Relaxed point defects in Sr5As2Te2 (Cmcm)

Each is one defect in a periodic cell, named by the atoms that it adds and removes. Nearby atoms may have rearranged, and its site needn't be the most stable one. Unless it was free, the lattice is the bulk crystal's, which may come from another functional.

One Te vacancy (As20Sr50Te19), relaxed in r2SCAN+rVV10:
89
Lattice="-11.3075 -7.7283 0 22.615 0 0 0 0 18.7221" pbc="T T T"
Te 4.514 0 0
Te 9.048 0 0
Te 13.567 0 0
Te 18.101 0 0
Sr -4.511 -5.376 0.863
Sr 0 -5.366 0.851
Sr 4.511 -5.376 0.863
Sr 9.041 -5.418 0.917
Sr 13.574 -5.418 0.917
As -2.239 -3.545 2.03
As 2.239 -3.545 2.03
As 6.782 -3.612 2.088
As 11.307 -3.628 2.091
As 15.832 -3.612 2.088
Sr 0 -1.463 2.476
Sr 4.528 -1.633 2.718
Sr 9.045 -1.642 2.723
Sr 13.57 -1.642 2.723
Sr 18.087 -1.633 2.718
Te -9.041 -7.533 4.631
Te 9.041 -7.533 4.631
Sr -2.246 -5.108 4.64
Sr 2.246 -5.108 4.64
Te -4.507 -7.529 4.671
Te 0 -7.53 4.664
Te 4.507 -7.529 4.671
Sr 11.307 -5.151 4.702
Sr -6.777 -5.145 4.695
Sr 6.777 -5.145 4.695
Sr 0 -1.64 6.58
Sr 4.532 -1.635 6.638
Sr 9.05 -1.635 6.644
Sr 13.565 -1.635 6.644
Sr 18.083 -1.635 6.638
As -2.265 -3.601 7.259
As 2.265 -3.601 7.259
As 6.79 -3.599 7.29
As 11.307 -3.599 7.297
As 15.825 -3.599 7.29
Sr -4.519 -5.392 8.483
Sr 0 -5.391 8.47
Sr 4.519 -5.392 8.483
Sr 9.049 -5.386 8.518
Sr 13.566 -5.386 8.518
Te 0 0 9.361
Te 4.524 0 9.361
Te 9.049 0 9.361
Te 13.565 0 9.361
Te 18.091 0 9.361
Sr -2.258 -2.342 10.204
Sr 2.258 -2.342 10.204
Sr 6.788 -2.336 10.239
Sr 15.827 -2.336 10.239
Sr 11.307 -2.337 10.252
As -4.518 -4.129 11.432
As 0 -4.129 11.426
As 4.518 -4.129 11.432
As 9.043 -4.127 11.463
As 13.572 -4.127 11.463
Sr -6.776 -6.094 12.084
Sr -2.257 -6.093 12.078
Sr 2.257 -6.093 12.078
Sr 6.776 -6.094 12.084
Sr 11.307 -6.089 12.142
Sr 0 -2.577 14.02
Sr 4.531 -2.583 14.027
Sr 18.084 -2.583 14.027
Sr 9.061 -2.62 14.082
Sr 13.554 -2.62 14.082
Te 2.267 -0.195 14.091
Te 6.801 -0.2 14.051
Te 11.307 -0.198 14.058
Te 15.814 -0.2 14.051
Te 20.348 -0.195 14.091
Sr -6.78 -6.095 16.004
Sr -2.262 -6.087 15.999
Sr 2.262 -6.087 15.999
Sr 6.78 -6.095 16.004
Sr 11.307 -6.265 16.246
As -4.525 -4.116 16.634
As 0 -4.101 16.631
As 4.525 -4.116 16.634
As 9.069 -4.183 16.692
As 13.546 -4.183 16.692
Sr -2.266 -2.311 17.805
Sr 2.266 -2.311 17.805
Sr 6.796 -2.352 17.859
Sr 11.307 -2.362 17.871
Sr 15.819 -2.352 17.859
